Relaxed surfaces of Ti (P63/mmc)

Miller indices refer to the conventional cell with roughly a = 2.9 Å, c = 4.7 Å. A slab's termination, or an adsorbate's site, needn't be the most stable one. Unless it was free, the lattice is the bulk crystal's, which may come from another functional.

A (10-11) slab (Ti8), relaxed in r2SCAN:
8
Lattice="2.9355 0 0 1.4678 5.2887 0 0 0 21.7593" pbc="T T F"
Ti 2.936 2.218 7.443
Ti 1.468 4.592 7.823
Ti 1.468 1.053 9.561
Ti 2.936 3.472 9.936
Ti 1.468 5.062 11.824
Ti 1.468 2.192 12.198
Ti 2.936 3.942 13.936
Ti 2.936 1.027 14.316

A (10-11) slab with H added as an adsorbate (HTi16), relaxed in r2SCAN with the first 8 atoms held:
17
Lattice="1.4678 5.2887 0 -5.871 0 0 0 0 21.7593" pbc="T T F"
Ti -2.936 2.218 6.193
Ti 0 2.218 6.193
Ti -4.403 4.592 6.573
Ti -1.468 4.592 6.573
Ti -4.403 1.053 8.311
Ti -1.468 1.053 8.311
Ti -2.936 3.472 8.686
Ti 0 3.472 8.686
Ti -4.402 5.074 10.58
Ti -1.469 5.06 10.587
Ti -4.398 2.22 10.947
Ti -1.474 2.195 10.948
Ti -2.939 3.954 12.694
Ti 0.007 3.967 12.662
Ti -2.962 1.071 13.068
Ti 0.019 1.066 13.078
H -4.403 0.159 14.039

A (10-11) slab with H added as an adsorbate (HTi16), relaxed in r2SCAN with the first 8 atoms held:
17
Lattice="1.4678 5.2887 0 -5.871 0 0 0 0 21.7593" pbc="T T F"
Ti -2.936 2.218 6.193
Ti 0 2.218 6.193
Ti -4.403 4.592 6.573
Ti -1.468 4.592 6.573
Ti -4.403 1.053 8.311
Ti -1.468 1.053 8.311
Ti -2.936 3.472 8.686
Ti 0 3.472 8.686
Ti -4.416 5.046 10.554
Ti -1.459 5.105 10.583
Ti -4.411 2.165 10.961
Ti -1.454 2.262 10.954
Ti -2.87 4.02 12.739
Ti -0.073 3.961 12.746
Ti -0.005 1.044 12.995
Ti -2.904 1.042 13.123
H -1.463 4.574 13.982

A (10-11) slab with OH added as an adsorbate (HOTi16), relaxed in r2SCAN with the first 8 atoms held:
18
Lattice="1.4678 5.2887 0 -5.871 0 0 0 0 21.7593" pbc="T T F"
Ti -2.936 2.218 6.193
Ti 0 2.218 6.193
Ti -4.403 4.592 6.573
Ti -1.468 4.592 6.573
Ti -4.403 1.053 8.311
Ti -1.468 1.053 8.311
Ti -2.936 3.472 8.686
Ti 0 3.472 8.686
Ti -1.471 5.035 10.596
Ti -4.395 5.078 10.594
Ti -4.411 2.231 10.901
Ti -1.477 2.176 10.984
Ti -2.997 3.912 12.63
Ti 0.07 3.925 12.674
Ti -3.01 1.085 13.078
Ti 0.024 1.11 13.1
O -1.512 0.252 14.165
H -0.031 5.269 15.089

A (10-11) slab with OH added as an adsorbate (HOTi16), relaxed in r2SCAN with the first 8 atoms held:
18
Lattice="1.4678 5.2887 0 -5.871 0 0 0 0 21.7593" pbc="T T F"
Ti -2.936 2.218 6.193
Ti 0 2.218 6.193
Ti -4.403 4.592 6.573
Ti -1.468 4.592 6.573
Ti -4.403 1.053 8.311
Ti -1.468 1.053 8.311
Ti -2.936 3.472 8.686
Ti 0 3.472 8.686
Ti -1.49 5.046 10.648
Ti -4.379 5.06 10.568
Ti -4.407 2.244 10.89
Ti -1.482 2.181 11.005
Ti 0.019 3.932 12.778
Ti 0.033 1.082 12.93
Ti -2.95 3.901 12.864
Ti -3.11 1.018 13.114
O -1.418 4.519 14.171
H -1.387 4.403 15.126
